Relaxed surfaces of Nb4SiFe5Ni2 (C2/m)

Miller indices refer to the conventional cell with roughly a = 8.4 Å, b = 4.8 Å, c = 7.9 Å, beta = 90.1°. A slab's termination, or an adsorbate's site, needn't be the most stable one. Unless it was free, the lattice is the bulk crystal's, which may come from another functional.

A (112) slab (40 Fe, 32 Nb, 16 Ni and 8 Si atoms), relaxed in r2SCAN:
96
Lattice="9.727 0 0 4.8379 11.4275 0 0 0 26.2805" pbc="T T F"
Fe 9.876 2.997 7.602
Si 7.352 8.451 7.623
Fe 0.142 0.155 7.849
Fe 4.973 0.088 7.87
Nb 2.62 3.853 8.274
Nb 7.393 3.92 8.269
Fe 10.965 6.421 8.286
Fe 6.082 6.467 8.3
Ni 8.587 6.543 8.409
Ni 3.742 6.416 8.476
Nb 4.896 9.038 8.777
Nb 9.743 9.056 8.807
Nb 7.314 10.739 9.003
Nb 12.165 10.879 8.997
Fe 1.251 1.794 9.246
Fe 6.068 1.862 9.219
Ni 3.687 1.774 9.301
Ni 8.518 1.784 9.254
Fe 12.134 8.123 9.582
Nb 4.924 4.364 9.696
Nb 9.758 4.431 9.726
Fe 7.297 8.009 9.929
Fe 7.279 5.695 10.289
Fe 12.107 5.741 10.283
Si 4.851 11.42 10.304
Si 9.732 11.425 10.3
Fe 2.431 3.327 10.714
Fe 7.295 3.307 10.725
Nb 4.861 7.065 10.875
Nb 9.706 7.1 10.885
Fe 13.294 9.523 11.187
Ni 6.037 9.591 11.197
Fe 8.447 9.576 11.248
Ni 10.928 9.559 11.182
Nb 2.415 0.693 11.57
Nb 7.287 0.659 11.583
Nb 9.687 2.345 11.815
Nb 4.82 2.353 11.824
Fe 3.609 4.887 12.162
Ni 6.013 4.862 12.213
Fe 8.475 4.881 12.193
Ni 10.871 4.857 12.225
Nb 12.091 7.417 12.518
Nb 7.218 7.392 12.576
Fe 4.78 11.075 12.7
Fe 9.669 11.091 12.692
Si 2.365 3.03 13.134
Si 7.225 3.015 13.146
Fe 4.768 8.72 13.131
Fe 9.66 8.753 13.15
Fe 4.759 6.382 13.589
Fe 9.647 6.397 13.58
Nb 7.209 10.081 13.705
Nb 12.063 10.056 13.763
Fe 1.115 1.164 14.088
Ni 3.576 1.182 14.068
Fe 5.98 1.157 14.119
Ni 8.446 1.188 14.056
Nb 4.769 3.691 14.456
Nb 9.63 3.7 14.465
Nb 2.303 5.386 14.698
Nb 7.174 5.352 14.711
Fe 5.98 7.897 15.033
Ni 3.5 7.913 15.098
Ni 8.391 7.881 15.083
Fe 10.861 7.95 15.093
Nb 4.722 10.373 15.396
Nb 9.567 10.407 15.406
Fe 2.295 2.737 15.556
Fe 7.159 2.718 15.567
Fe 2.31 0.35 15.992
Fe 7.21 0.305 15.998
Si 4.695 6.048 15.981
Si 9.576 6.053 15.977
Fe 7.13 9.464 16.352
Nb 9.56 1.615 16.554
Nb 4.667 1.681 16.585
Fe 12.02 9.349 16.698
Ni 5.903 4.271 16.979
Fe 8.339 4.251 17.035
Ni 10.8 4.261 17.025
Fe 3.522 4.183 17.061
Nb 11.99 6.593 17.283
Nb 7.114 6.733 17.277
Nb 4.685 8.416 17.474
Nb 9.531 8.434 17.503
Ni 10.686 11.056 17.804
Ni 5.84 10.929 17.872
Nb 2.198 2.126 18.011
Nb 6.971 2.193 18.007
Fe 8.345 11.005 17.981
Fe 13.189 11.05 17.995
Fe 9.448 5.89 18.432
Fe 4.618 5.958 18.411
Fe 9.443 3.051 18.68
Si 7.075 9.022 18.658
